Relaxed point defects in CsGaSb2 (P42/mnm)

Each is one defect in a periodic cell, named by the atoms that it adds and removes. Nearby atoms may have rearranged, and its site needn't be the most stable one. Unless it was free, the lattice is the bulk crystal's, which may come from another functional.

Ga in place of one Cs atom (Cs15Ga17Sb32, charge -1, atomic moments summing to 0.3 μB), loosely relaxed in r2SCAN+rVV10:
64
Lattice="11.8057 0 0 0 11.8057 0 0 0 16.4694" pbc="T T T"
Cs 7.531 4.203 0.029
Cs 7.553 10.14 0.025
Cs 1.7 10.168 0.02
Ga 1.89 4.032 1.746
Sb 6.851 1.097 2.526
Sb 6.894 6.972 2.503
Sb 10.746 10.821 2.502
Sb 4.823 10.868 2.527
Sb 1.071 1.158 2.582
Sb 4.753 4.831 2.6
Sb 10.767 4.918 2.56
Sb 0.991 6.944 2.559
Ga 8.802 0.027 4.018
Ga 5.893 8.918 4.019
Ga 2.947 0.075 4.126
Ga 5.841 2.958 4.142
Ga 8.794 5.965 4.08
Ga 11.748 8.916 4.078
Ga 0.001 3.023 4.151
Ga 2.886 5.912 4.157
Sb 9.822 1.955 5.588
Sb 7.807 4.002 5.63
Sb 3.956 7.902 5.584
Sb 9.819 7.895 5.619
Sb 1.907 9.916 5.616
Sb 7.79 9.935 5.615
Sb 3.935 1.967 5.731
Sb 1.905 4.003 5.768
Cs 7.194 1.296 8.208
Cs 10.507 4.594 8.214
Cs 1.291 7.203 8.165
Cs 7.199 7.208 8.164
Cs 4.602 10.507 8.233
Cs 10.485 10.495 8.201
Cs 1.278 1.267 8.255
Cs 4.632 4.619 8.283
Sb 3.988 1.886 10.767
Sb 9.883 1.878 10.772
Sb 1.953 3.916 10.792
Sb 7.878 3.924 10.775
Sb 3.987 7.787 10.758
Sb 9.884 7.791 10.757
Sb 1.948 9.8 10.774
Sb 7.849 9.819 10.77
Ga 0.01 2.897 12.319
Ga 5.941 2.893 12.291
Ga 8.917 5.846 12.323
Ga 2.973 5.859 12.315
Ga 0.022 8.765 12.32
Ga 5.913 8.811 12.314
Ga 2.978 11.741 12.292
Ga 8.858 11.75 12.32
Sb 1.032 0.934 13.801
Sb 4.944 4.845 13.796
Sb 6.966 6.886 13.832
Sb 10.799 10.717 13.835
Sb 6.932 0.981 13.863
Sb 10.837 4.824 13.876
Sb 1.054 6.851 13.872
Sb 4.893 10.745 13.859
Cs 3.977 1.913 16.259
Cs 10.351 1.822 16.385
Cs 4.061 7.327 16.391
Cs 10.16 7.544 16.38

Ga in place of one Cs atom (Cs15Ga17Sb32, charge -3, atomic moments summing to 0.3 μB), loosely relaxed in r2SCAN+rVV10:
64
Lattice="11.8057 0 0 0 11.8057 0 0 0 16.4694" pbc="T T T"
Cs 7.611 10.099 0.017
Cs 10.279 7.435 0.254
Ga 1.089 4.819 1.439
Sb 10.332 4.378 2.42
Sb 1.531 7.383 2.421
Sb 1.003 1.015 2.611
Sb 6.902 1.053 2.552
Sb 4.892 4.906 2.608
Sb 6.951 6.951 2.58
Sb 4.853 10.811 2.554
Sb 10.764 10.761 2.581
Ga 8.87 5.833 4.048
Ga 2.942 0.009 4.128
Ga 8.839 0.005 4.094
Ga 11.68 2.888 4.092
Ga 5.898 2.965 4.124
Ga 3.019 6.03 4.091
Ga 0.076 8.843 4.051
Ga 5.901 8.874 4.095
Sb 1.849 4.057 5.547
Sb 3.907 2.001 5.64
Sb 9.926 7.786 5.574
Sb 7.874 9.839 5.629
Sb 7.807 3.964 5.712
Sb 1.945 9.904 5.715
Sb 9.809 1.88 5.755
Sb 4.029 7.901 5.757
Cs 1.266 1.322 8.187
Cs 4.584 4.641 8.19
Cs 10.531 4.614 8.182
Cs 1.291 7.181 8.181
Cs 7.241 7.175 8.189
Cs 10.536 10.471 8.192
Cs 7.171 1.27 8.273
Cs 4.636 10.539 8.279
Sb 4.016 1.888 10.705
Sb 1.906 3.997 10.734
Sb 9.905 1.903 10.79
Sb 7.895 3.948 10.772
Sb 4.001 7.805 10.791
Sb 9.912 7.798 10.77
Sb 1.954 9.813 10.776
Sb 7.871 9.838 10.782
Ga 5.943 2.885 12.252
Ga 0.023 2.964 12.312
Ga 2.94 5.88 12.311
Ga 8.936 5.858 12.333
Ga 0.045 8.772 12.336
Ga 5.935 8.843 12.334
Ga 3.019 11.767 12.252
Ga 8.866 11.774 12.332
Sb 1.067 0.977 13.75
Sb 4.928 4.837 13.75
Sb 6.983 6.89 13.828
Sb 10.818 10.727 13.827
Sb 6.929 0.998 13.877
Sb 10.837 4.852 13.926
Sb 1.054 6.871 13.929
Sb 4.907 10.781 13.877
Cs 10.283 1.693 16.332
Cs 4.212 7.427 16.33
Cs 7.453 4.11 16.424
Cs 1.797 10.258 16.424
Cs 3.763 2.143 16.451

Ga in place of one Sb atom (Cs16Ga17Sb31, charge +2), relaxed in r2SCAN+rVV10:
64
Lattice="11.8057 0 0 0 11.8057 0 0 0 16.4694" pbc="T T T"
Cs 10.138 1.652 0.002
Cs 1.662 10.144 0.01
Sb 10.686 10.693 2.501
Sb 6.888 1.042 2.583
Sb 4.896 4.903 2.551
Sb 10.8 4.867 2.624
Sb 1.036 6.909 2.575
Sb 6.928 6.928 2.595
Sb 4.856 10.801 2.623
Ga 0.625 0.618 3.409
Ga 5.926 3.002 4.099
Ga 2.997 5.947 4.091
Ga 5.894 8.844 4.148
Ga 11.747 8.803 4.088
Ga 8.788 11.743 4.082
Ga 11.771 3.002 4.21
Ga 8.839 5.897 4.152
Ga 2.996 11.793 4.216
Sb 3.974 1.995 5.616
Sb 1.982 3.98 5.593
Sb 9.824 1.884 5.652
Sb 7.833 3.947 5.679
Sb 3.94 7.85 5.673
Sb 9.847 7.834 5.682
Sb 1.881 9.844 5.664
Sb 7.821 9.854 5.691
Cs 1.297 1.295 8.251
Cs 7.177 1.285 8.327
Cs 4.622 4.633 8.309
Cs 10.502 4.595 8.256
Cs 1.272 7.192 8.327
Cs 7.207 7.198 8.304
Cs 4.601 10.497 8.261
Cs 10.501 10.507 8.297
Sb 3.965 1.927 10.826
Sb 9.894 1.924 10.818
Sb 1.943 3.947 10.832
Sb 7.863 3.952 10.826
Sb 9.881 7.843 10.831
Sb 3.965 7.852 10.817
Sb 1.939 9.883 10.835
Sb 7.858 9.866 10.84
Ga 5.913 2.95 12.343
Ga 2.954 5.909 12.339
Ga 8.857 5.899 12.345
Ga 5.904 8.854 12.346
Ga 2.953 0.002 12.374
Ga 8.876 0.001 12.358
Ga 0.002 2.947 12.368
Ga 0.008 8.863 12.362
Sb 1.021 1.022 13.917
Sb 6.942 1.024 13.871
Sb 4.893 4.888 13.858
Sb 10.797 4.897 13.87
Sb 1.036 6.935 13.878
Sb 6.93 6.922 13.867
Sb 4.9 10.789 13.876
Sb 10.794 10.784 13.901
Cs 4.301 1.7 16.378
Cs 1.709 4.308 16.394
Cs 7.577 4.261 16.415
Cs 10.135 7.543 16.431
Cs 4.274 7.575 16.403
Cs 7.538 10.136 16.452

Ga in place of one Sb atom (Cs16Ga17Sb31, charge -2), relaxed in r2SCAN+rVV10:
64
Lattice="11.8057 0 0 0 11.8057 0 0 0 16.4694" pbc="T T T"
Cs 4.202 1.628 0.091
Cs 10.198 1.675 0.109
Cs 1.63 4.209 0.102
Cs 7.578 4.233 0.065
Cs 4.23 7.582 0.051
Cs 10.155 7.571 0.106
Cs 1.668 10.201 0.129
Cs 7.565 10.16 0.117
Ga 1.027 1.037 2.361
Sb 10.797 10.803 2.536
Sb 6.928 1.029 2.621
Sb 4.883 4.889 2.616
Sb 1.025 6.931 2.625
Sb 6.923 6.928 2.618
Sb 10.802 4.873 2.657
Sb 4.867 10.808 2.657
Ga 2.739 0.126 3.948
Ga 0.123 2.746 3.952
Ga 8.859 5.901 4.149
Ga 5.9 8.866 4.147
Ga 11.777 8.906 4.093
Ga 8.903 11.787 4.094
Ga 5.9 2.951 4.154
Ga 2.947 5.901 4.157
Sb 3.944 1.913 5.629
Sb 9.898 1.96 5.607
Sb 1.903 3.952 5.641
Sb 1.947 9.907 5.608
Sb 7.835 3.973 5.689
Sb 3.963 7.848 5.678
Sb 9.87 7.855 5.672
Sb 7.846 9.883 5.676
Cs 1.301 1.304 8.144
Cs 7.219 1.291 8.161
Cs 4.595 4.595 8.156
Cs 10.526 4.581 8.156
Cs 1.297 7.219 8.158
Cs 7.189 7.192 8.196
Cs 4.583 10.531 8.164
Cs 10.517 10.519 8.193
Sb 3.973 1.932 10.795
Sb 9.87 1.932 10.8
Sb 1.942 3.961 10.806
Sb 7.843 3.961 10.8
Sb 3.972 7.83 10.793
Sb 9.874 7.837 10.802
Sb 1.94 9.854 10.804
Sb 7.844 9.867 10.811
Ga -0.001 2.95 12.344
Ga 5.905 2.948 12.349
Ga 8.855 5.9 12.346
Ga 5.9 8.853 12.347
Ga 2.95 11.803 12.337
Ga 8.857 0 12.359
Ga 2.95 5.904 12.351
Ga 0 8.854 12.358
Sb 1.025 1.019 13.876
Sb 6.922 1.019 13.899
Sb 4.884 4.88 13.892
Sb 10.786 4.882 13.889
Sb 1.02 6.922 13.901
Sb 6.924 6.923 13.89
Sb 4.881 10.785 13.885
Sb 10.791 10.787 13.898

Ga in place of one Sb atom (Cs16Ga17Sb31, charge -4), loosely relaxed in r2SCAN+rVV10:
64
Lattice="11.8057 0 0 0 11.8057 0 0 0 16.4694" pbc="T T T"
Cs 7.659 4.389 0.036
Cs 4.091 7.499 0.038
Cs 1.664 4.199 0.08
Cs 10.256 1.724 0.288
Cs 1.657 10.294 0.269
Sb 10.616 10.547 2.449
Sb 4.849 4.871 2.499
Sb 6.838 6.977 2.526
Sb 10.618 4.976 2.623
Sb 0.946 6.917 2.615
Sb 4.884 10.858 2.643
Sb 6.947 1.09 2.753
Ga 0.622 0.673 3.236
Ga 0.078 2.989 3.818
Ga 2.943 5.871 4.075
Ga 5.826 8.838 4.146
Ga 8.917 11.676 4.146
Ga 2.813 11.76 4.09
Ga 5.835 3.062 4.226
Ga 8.633 5.944 4.227
Ga 11.726 8.838 4.157
Sb 10.715 1.265 5.514
Sb 3.885 1.872 5.622
Sb 1.886 3.939 5.557
Sb 3.927 7.762 5.688
Sb 9.805 7.816 5.721
Sb 1.913 9.796 5.713
Sb 7.774 9.81 5.71
Sb 7.384 4.367 5.853
Cs 7.497 1.305 7.739
Cs 10.487 4.367 7.669
Cs 4.526 4.548 8.241
Cs 4.676 10.584 8.213
Cs 1.162 7.058 8.311
Cs 10.552 10.432 8.276
Cs 1.446 1.217 8.358
Cs 7.113 7.227 8.395
Sb 9.944 1.965 10.669
Sb 7.9 3.987 10.653
Sb 3.942 7.854 10.708
Sb 1.907 9.884 10.736
Sb 2.041 3.886 10.891
Sb 9.8 7.944 10.897
Sb 4.116 1.855 11.035
Sb 7.762 10.016 10.986
Ga 11.795 2.95 12.342
Ga 8.845 5.879 12.319
Ga 2.971 5.951 12.332
Ga 8.919 0.185 12.44
Ga 0.021 8.901 12.378
Ga 5.754 8.897 12.445
Ga 6.129 3.002 12.46
Ga 2.945 11.689 12.485
Sb 6.931 6.95 13.847
Sb 1.013 1.055 13.928
Sb 10.757 4.847 13.889
Sb 4.906 4.927 13.857
Sb 1.06 6.962 13.9
Sb 10.811 10.82 13.927
Sb 7.532 1.572 14.128
Sb 4.386 10.311 14.131
Cs 4.484 1.625 16.153
Cs 7.448 10.281 16.266
Cs 10.09 7.639 16.384

Ga in place of one Sb atom (Cs16Ga17Sb31, charge +1, atomic moments summing to 0.5 μB), relaxed in r2SCAN+rVV10:
64
Lattice="11.8057 0 0 0 11.8057 0 0 0 16.4694" pbc="T T T"
Cs 10.143 1.662 0.041
Cs 1.664 10.145 0.059
Sb 10.699 10.709 2.523
Sb 6.888 1.028 2.582
Sb 4.883 4.888 2.564
Sb 10.785 4.865 2.59
Sb 1.022 6.902 2.579
Sb 6.919 6.925 2.589
Sb 4.852 10.791 2.593
Ga 0.686 0.687 3.292
Ga 5.899 2.971 4.111
Ga 11.785 2.976 4.142
Ga 2.965 5.906 4.106
Ga 8.839 5.894 4.137
Ga 5.888 8.845 4.137
Ga 11.754 8.81 4.093
Ga 2.966 11.797 4.147
Ga 8.798 11.758 4.091
Sb 9.833 1.907 5.64
Sb 3.958 1.954 5.635
Sb 1.942 3.969 5.63
Sb 7.821 3.955 5.664
Sb 3.944 7.83 5.658
Sb 9.846 7.828 5.676
Sb 1.898 9.845 5.651
Sb 7.816 9.854 5.683
Cs 10.502 4.593 8.236
Cs 4.599 10.499 8.235
Cs 1.296 1.293 8.257
Cs 7.195 1.291 8.307
Cs 4.605 4.612 8.278
Cs 1.282 7.202 8.307
Cs 7.202 7.194 8.292
Cs 10.503 10.506 8.261
Sb 3.969 1.929 10.83
Sb 9.901 1.932 10.83
Sb 1.941 3.955 10.839
Sb 7.867 3.959 10.831
Sb 9.882 7.84 10.828
Sb 3.97 7.854 10.821
Sb 1.943 9.887 10.843
Sb 7.856 9.87 10.836
Ga 5.916 2.949 12.35
Ga 2.957 0.008 12.387
Ga 8.88 -0.001 12.364
Ga 0.009 2.953 12.387
Ga 2.956 5.912 12.351
Ga 8.865 5.905 12.361
Ga 0.003 8.867 12.366
Ga 5.908 8.859 12.358
Sb 1.026 1.024 13.94
Sb 6.946 1.022 13.882
Sb 4.896 4.889 13.868
Sb 10.796 4.896 13.897
Sb 1.03 6.939 13.887
Sb 6.932 6.927 13.882
Sb 4.9 10.788 13.896
Sb 10.796 10.786 13.916
Cs 4.299 1.713 16.397
Cs 1.717 4.297 16.416
Cs 7.582 4.262 16.438
Cs 4.267 7.581 16.421
Cs 10.134 7.555 16.445
Cs 7.554 10.134 16.466

Sb in place of one Cs atom (Cs15Ga16Sb33, charge +2), relaxed in r2SCAN+rVV10:
64
Lattice="11.8057 0 0 0 11.8057 0 0 0 16.4694" pbc="T T T"
Cs 7.569 4.172 0.044
Cs 10.011 7.723 0.021
Cs 1.74 10.142 0.02
Cs 7.446 10.227 0.017
Sb 1.074 1.01 2.549
Sb 6.9 1.056 2.543
Sb 10.913 4.898 2.539
Sb 6.866 6.982 2.491
Sb 10.789 10.849 2.516
Sb 4.907 4.882 2.556
Sb 1.115 6.893 2.55
Sb 4.861 10.839 2.562
Ga 8.786 5.96 3.974
Ga 0.026 8.954 4.022
Ga 2.976 0.02 4.134
Ga 8.848 0.032 4.057
Ga 0.068 2.891 4.087
Ga 5.928 2.967 4.096
Ga 3.067 5.911 4.134
Ga 5.909 8.911 4.078
Sb 9.942 7.809 5.518
Sb 3.963 2 5.624
Sb 9.898 1.952 5.588
Sb 1.931 4.018 5.637
Sb 7.899 4.011 5.558
Sb 1.951 9.866 5.626
Sb 7.912 9.851 5.576
Sb 4.017 7.874 5.653
Cs 7.222 1.3 8.131
Cs 1.29 1.263 8.177
Cs 10.531 4.559 8.246
Cs 1.333 7.164 8.202
Cs 7.265 7.197 8.166
Cs 4.635 4.607 8.274
Cs 10.515 10.43 8.261
Cs 4.608 10.483 8.319
Sb 9.871 1.843 10.813
Sb 3.942 1.89 10.8
Sb 1.923 3.922 10.834
Sb 7.878 3.905 10.847
Sb 9.911 7.727 10.912
Sb 3.983 7.764 10.862
Sb 1.92 9.759 10.879
Sb 7.878 9.762 10.878
Ga 0.042 2.772 12.33
Ga 5.908 2.878 12.318
Ga 2.959 11.736 12.333
Ga 3.062 5.782 12.374
Ga 8.756 5.859 12.431
Ga 5.899 8.82 12.404
Ga 11.76 8.888 12.448
Ga 8.83 11.75 12.387
Sb 1.052 0.928 13.902
Sb 6.898 0.998 13.896
Sb 4.943 4.783 13.911
Sb 10.861 4.754 13.881
Sb 1.042 6.767 13.881
Sb 4.865 10.773 13.902
Sb 6.892 6.889 13.963
Sb 10.757 10.779 13.967
Sb 0.776 5.042 16.403
Cs 4.135 7.396 16.405
Cs 10.257 1.721 16.457
Cs 3.877 2.02 16.465

Sb in place of one Cs atom (Cs15Ga16Sb33, charge -2), relaxed in r2SCAN+rVV10:
64
Lattice="11.8057 0 0 0 11.8057 0 0 0 16.4694" pbc="T T T"
Cs 10.259 1.681 0.123
Cs 7.464 4.123 0.057
Cs 4.223 7.455 0.117
Cs 7.632 10.074 0.052
Cs 1.769 10.234 0.054
Sb 1.001 6.916 2.547
Sb 6.884 1.035 2.6
Sb 10.784 4.89 2.551
Sb 4.86 10.813 2.603
Sb 1.013 0.988 2.687
Sb 4.902 4.886 2.682
Sb 6.959 6.91 2.652
Sb 10.79 10.741 2.651
Ga 8.835 0.001 4.131
Ga 11.783 2.977 4.12
Ga 2.914 5.919 4.117
Ga 5.896 8.863 4.136
Ga 5.906 2.947 4.191
Ga 8.908 5.885 4.156
Ga 0.01 8.793 4.156
Ga 2.953 11.795 4.199
Sb 9.867 1.937 5.667
Sb 3.939 1.96 5.714
Sb 1.907 3.989 5.672
Sb 7.85 3.971 5.706
Sb 3.958 7.831 5.67
Sb 9.858 7.842 5.698
Sb 1.924 9.849 5.709
Sb 7.819 9.882 5.693
Cs 7.135 1.287 8.176
Cs 4.602 10.566 8.185
Cs 1.265 1.299 8.28
Cs 4.597 4.628 8.28
Cs 10.523 4.602 8.267
Cs 1.294 7.178 8.274
Cs 7.218 7.176 8.252
Cs 10.525 10.482 8.252
Sb 9.802 1.802 10.646
Sb 4.093 7.902 10.651
Sb 3.95 1.942 10.828
Sb 7.844 3.919 10.794
Sb 9.943 7.755 10.842
Sb 7.899 9.799 10.829
Sb 1.97 9.851 10.804
Sb 1.898 3.996 10.852
Ga 11.726 2.811 12.247
Ga 3.086 5.976 12.245
Ga 5.918 2.925 12.368
Ga 8.898 5.839 12.384
Ga 0.052 8.79 12.392
Ga 5.923 8.848 12.359
Ga 2.967 11.781 12.372
Ga 8.857 11.773 12.353
Sb 0.992 0.99 13.847
Sb 4.905 4.902 13.843
Sb 6.938 1.004 13.923
Sb 10.347 4.247 13.938
Sb 6.965 6.91 13.87
Sb 1.642 7.339 13.943
Sb 10.791 10.733 13.871
Sb 4.893 10.77 13.929
Sb 1.013 4.871 15.191
Cs 10.304 7.39 16.127
Cs 3.751 2.142 16.435

Sb in place of one Cs atom (Cs15Ga16Sb33, charge +1, atomic moments summing to 0.4 μB), relaxed in r2SCAN+rVV10:
64
Lattice="11.8057 0 0 0 11.8057 0 0 0 16.4694" pbc="T T T"
Cs 7.568 4.176 0.029
Cs 10.001 7.728 0.009
Cs 1.732 10.141 0.032
Cs 7.436 10.245 0.023
Sb 6.884 6.971 2.521
Sb 10.785 10.833 2.536
Sb 1.057 1.007 2.591
Sb 6.9 1.063 2.554
Sb 4.921 4.879 2.592
Sb 10.886 4.874 2.62
Sb 1.084 6.875 2.609
Sb 4.858 10.843 2.558
Ga 8.799 5.954 4.03
Ga 2.973 0.009 4.148
Ga 8.845 0.03 4.072
Ga 0.067 2.893 4.144
Ga 5.933 2.961 4.134
Ga 0.002 8.926 4.055
Ga 5.907 8.913 4.08
Ga 3.049 5.89 4.15
Sb 9.886 1.938 5.629
Sb 7.892 4.004 5.614
Sb 9.907 7.829 5.572
Sb 4.014 7.865 5.649
Sb 1.944 9.854 5.635
Sb 7.881 9.871 5.607
Sb 3.989 1.958 5.666
Sb 1.962 3.987 5.675
Cs 1.302 1.255 8.183
Cs 7.217 1.292 8.169
Cs 1.332 7.156 8.194
Cs 7.253 7.204 8.177
Cs 4.644 4.592 8.266
Cs 10.543 4.562 8.253
Cs 10.503 10.44 8.254
Cs 4.611 10.484 8.271
Sb 9.876 1.843 10.806
Sb 3.981 1.863 10.773
Sb 1.953 3.89 10.79
Sb 7.882 3.907 10.831
Sb 4.003 7.776 10.814
Sb 1.938 9.771 10.834
Sb 9.894 7.76 10.864
Sb 7.861 9.791 10.855
Ga 0.06 2.781 12.305
Ga 5.919 2.875 12.311
Ga 3.062 5.783 12.307
Ga 2.97 11.731 12.317
Ga 8.789 5.869 12.394
Ga 5.898 8.825 12.387
Ga 11.782 8.863 12.395
Ga 8.838 11.752 12.385
Sb 10.881 4.783 13.806
Sb 1.071 6.787 13.8
Sb 1.055 0.921 13.875
Sb 6.901 0.996 13.902
Sb 4.938 4.798 13.87
Sb 6.905 6.886 13.93
Sb 4.865 10.768 13.906
Sb 10.779 10.757 13.934
Cs 10.313 1.732 16.446
Sb 0.67 5.159 16.408
Cs 4.127 7.356 16.418
Cs 3.806 2.088 16.467

Sb in place of one Cs atom (Cs15Ga16Sb33, charge -1, atomic moments summing to 0.4 μB), loosely relaxed in r2SCAN+rVV10:
64
Lattice="11.8057 0 0 0 11.8057 0 0 0 16.4694" pbc="T T T"
Cs 3.775 2.119 0.015
Cs 10.257 1.653 0.14
Cs 7.471 4.119 0.11
Cs 4.248 7.449 0.137
Cs 7.601 10.104 0.076
Cs 1.773 10.228 0.106
Sb 10.801 4.876 2.539
Sb 1.02 6.904 2.539
Sb 6.885 1.035 2.599
Sb 6.955 6.911 2.633
Sb 10.791 10.745 2.636
Sb 4.859 10.811 2.604
Sb 1.015 0.988 2.68
Sb 4.904 4.883 2.674
Ga 11.791 2.968 4.124
Ga 2.927 5.912 4.123
Ga 8.904 5.88 4.129
Ga 0.013 8.796 4.134
Ga 5.898 8.86 4.125
Ga 8.837 11.803 4.121
Ga 5.906 2.944 4.184
Ga 2.953 11.792 4.191
Sb 9.867 1.93 5.661
Sb 3.944 1.953 5.709
Sb 1.913 3.985 5.677
Sb 7.856 3.972 5.689
Sb 3.964 7.831 5.667
Sb 9.872 7.825 5.685
Sb 1.922 9.842 5.696
Sb 7.838 9.863 5.672
Cs 7.163 1.296 8.177
Cs 10.517 4.594 8.238
Cs 1.304 7.182 8.245
Cs 7.212 7.19 8.228
Cs 4.595 10.536 8.186
Cs 10.511 10.487 8.226
Cs 1.284 1.304 8.265
Cs 4.591 4.61 8.265
Sb 9.824 1.824 10.672
Sb 4.07 7.875 10.674
Sb 3.942 1.949 10.842
Sb 7.847 3.921 10.783
Sb 9.935 7.764 10.846
Sb 1.971 9.849 10.791
Sb 7.893 9.804 10.843
Sb 1.895 4 10.884
Ga 11.747 2.782 12.278
Ga 3.112 5.953 12.28
Ga 5.938 2.91 12.358
Ga 8.854 5.86 12.366
Ga 0.028 8.845 12.372
Ga 5.911 8.851 12.364
Ga 2.983 11.76 12.362
Ga 8.851 11.787 12.359
Sb 1.011 0.946 13.854
Sb 6.939 1.005 13.934
Sb 10.312 4.281 13.923
Sb 4.95 4.881 13.852
Sb 6.953 6.921 13.89
Sb 1.607 7.381 13.926
Sb 4.894 10.767 13.936
Sb 10.777 10.75 13.894
Sb 0.978 4.909 15.117
Cs 10.235 7.463 16.186

Sb in place of one Cs atom (Cs15Ga16Sb33, charge -3, atomic moments summing to 0.4 μB), relaxed in r2SCAN+rVV10:
64
Lattice="11.8057 0 0 0 11.8057 0 0 0 16.4694" pbc="T T T"
Cs 7.578 10.12 0.001
Sb 1.22 4.671 0.077
Sb 10.802 4.832 2.517
Sb 1.062 6.901 2.516
Sb 1.014 0.955 2.618
Sb 6.911 1.028 2.576
Sb 4.937 4.883 2.618
Sb 6.986 6.926 2.626
Sb 10.774 10.713 2.627
Sb 4.869 10.789 2.576
Ga 11.799 2.931 4.082
Ga 2.962 5.904 4.083
Ga 5.912 8.859 4.127
Ga 8.841 11.789 4.126
Ga 5.916 2.944 4.15
Ga 8.934 5.893 4.161
Ga 0.001 8.766 4.163
Ga 2.955 11.787 4.15
Sb 1.928 3.968 5.621
Sb 3.961 1.936 5.681
Sb 9.884 1.916 5.666
Sb 7.851 3.951 5.685
Sb 3.979 7.82 5.666
Sb 9.844 7.855 5.74
Sb 1.944 9.852 5.683
Sb 7.799 9.902 5.716
Cs 1.287 1.316 8.228
Cs 7.194 1.299 8.222
Cs 4.577 4.606 8.231
Cs 10.488 4.612 8.218
Cs 1.281 7.21 8.217
Cs 7.154 7.172 8.207
Cs 4.596 10.507 8.224
Cs 10.528 10.545 8.209
Sb 9.828 7.868 10.701
Sb 7.787 9.909 10.729
Sb 3.968 1.923 10.77
Sb 9.881 1.92 10.792
Sb 7.85 3.947 10.767
Sb 1.933 3.964 10.839
Sb 3.973 7.817 10.787
Sb 1.947 9.849 10.765
Ga 5.914 2.938 12.302
Ga 8.941 5.892 12.284
Ga 0.001 8.758 12.282
Ga 5.905 8.866 12.321
Ga 2.955 11.783 12.305
Ga 8.826 11.792 12.322
Ga 11.796 2.941 12.372
Ga 2.953 5.908 12.373
Sb 0.999 0.946 13.822
Sb 4.946 4.893 13.819
Sb 6.987 6.93 13.815
Sb 10.766 10.711 13.813
Sb 6.909 1.029 13.886
Sb 10.806 4.846 13.937
Sb 1.047 6.897 13.937
Sb 4.869 10.788 13.885
Cs 3.884 2.009 16.438
Cs 10.436 1.855 16.462
Cs 7.557 4.176 16.459
Cs 4.037 7.265 16.462
Cs 10.205 7.497 16.452
Cs 1.719 10.142 16.46

Sb in place of one Ga atom (Cs16Ga15Sb33, charge +2), relaxed in r2SCAN+rVV10:
64
Lattice="11.8057 0 0 0 11.8057 0 0 0 16.4694" pbc="T T T"
Sb 1.093 0.878 2.504
Sb 6.888 1.019 2.536
Sb 4.894 4.881 2.54
Sb 10.677 5.026 2.517
Sb 6.923 6.931 2.584
Sb 0.989 6.958 2.566
Sb 10.786 10.748 2.571
Sb 4.862 10.773 2.579
Ga 2.976 5.937 4.043
Ga 8.798 11.767 4.049
Ga 5.891 2.948 4.074
Sb 11.788 2.947 4.075
Ga 5.893 8.853 4.135
Ga 8.794 5.959 4.202
Ga 11.796 8.853 4.157
Ga 2.979 11.745 4.184
Sb 3.977 1.949 5.651
Sb 9.74 1.873 5.708
Sb 7.791 3.949 5.666
Sb 2.03 4.027 5.706
Sb 3.949 7.814 5.658
Sb 9.857 7.871 5.705
Sb 1.922 9.843 5.706
Sb 7.824 9.896 5.671
Cs 1.32 1.268 8.31
Cs 10.477 4.629 8.299
Cs 1.283 7.208 8.338
Cs 7.202 7.234 8.282
Cs 4.596 10.467 8.268
Cs 10.513 10.496 8.329
Cs 7.14 1.285 8.396
Cs 4.652 4.608 8.386
Sb 3.965 1.92 10.827
Sb 9.875 1.941 10.796
Sb 1.939 3.951 10.801
Sb 7.848 3.972 10.835
Sb 3.975 7.843 10.812
Sb 9.867 7.827 10.824
Sb 1.95 9.872 10.833
Sb 7.839 9.854 10.818
Ga 8.853 0.002 12.317
Ga 0.001 2.95 12.334
Ga 5.904 2.947 12.346
Ga 2.953 5.897 12.317
Ga 0.002 8.851 12.338
Ga 5.903 8.851 12.347
Ga 8.857 5.903 12.367
Ga 2.951 11.804 12.369
Sb 1.031 6.909 13.847
Sb 10.778 10.792 13.844
Sb 1.011 1.026 13.875
Sb 6.934 1.013 13.857
Sb 4.876 4.884 13.852
Sb 10.795 4.871 13.874
Sb 6.916 6.921 13.873
Sb 4.893 10.781 13.873
Cs 10.129 7.619 16.277
Cs 1.668 10.075 16.296
Cs 10.114 1.638 16.381
Cs 4.249 1.67 16.363
Cs 7.547 4.226 16.382
Cs 1.677 4.26 16.402
Cs 4.268 7.555 16.408
Cs 7.531 10.148 16.428

Sb in place of one Ga atom (Cs16Ga15Sb33, charge -2), loosely relaxed in r2SCAN+rVV10:
64
Lattice="11.8057 0 0 0 11.8057 0 0 0 16.4694" pbc="T T T"
Cs 7.564 10.051 0.042
Cs 1.699 10.235 0.132
Cs 1.406 4.301 0.333
Cs 10.248 7.488 0.455
Sb 9.792 4.228 2.142
Sb 6.994 1.107 2.478
Sb 1.489 7.229 2.5
Sb 4.87 4.852 2.605
Sb 6.848 6.916 2.553
Sb 4.823 10.863 2.566
Sb 10.924 10.957 2.672
Sb 1.081 1.247 2.85
Ga 8.784 5.784 3.993
Ga 0.243 8.923 4.018
Ga 5.855 8.889 4.044
Ga 8.847 0.048 4.065
Ga 6.025 2.97 4.105
Sb 11.526 3.446 4.222
Ga 3.06 5.99 4.191
Ga 3.059 0.096 4.31
Sb 9.995 7.773 5.378
Sb 7.919 9.809 5.495
Sb 4.299 1.916 5.826
Sb 9.717 1.86 5.813
Sb 2.314 3.98 5.83
Sb 7.793 4.008 5.795
Sb 4.079 7.919 5.765
Sb 2.011 9.918 5.785
Cs 7.313 7.218 8.04
Cs 1.34 1.281 8.082
Cs 1.355 7.136 8.124
Cs 10.551 10.411 8.107
Cs 10.586 4.551 8.189
Cs 4.662 10.519 8.28
Cs 7.218 1.266 8.38
Cs 4.722 4.665 8.473
Sb 3.915 1.904 10.812
Sb 9.906 1.901 10.85
Sb 1.87 3.921 10.803
Sb 7.885 3.933 10.823
Sb 3.927 7.848 10.757
Sb 9.871 7.786 10.766
Sb 7.853 9.825 10.759
Sb 1.89 9.865 10.769
Ga 5.884 2.933 12.312
Ga 2.872 5.917 12.268
Ga 5.881 8.84 12.288
Ga 11.796 8.805 12.316
Ga 8.853 11.75 12.335
Ga 2.904 11.771 12.345
Ga 11.788 2.947 12.421
Ga 8.854 5.89 12.35
Sb 6.88 0.962 13.831
Sb 4.805 4.902 13.76
Sb 6.885 6.916 13.825
Sb 0.994 0.968 13.91
Sb 10.762 4.904 13.928
Sb 1.01 6.917 13.897
Sb 4.853 10.745 13.854
Sb 10.78 10.703 13.874
Cs 7.274 4.105 16.189
Cs 10.033 1.51 16.331
Cs 4.131 1.736 16.441
Cs 4.265 7.571 16.415
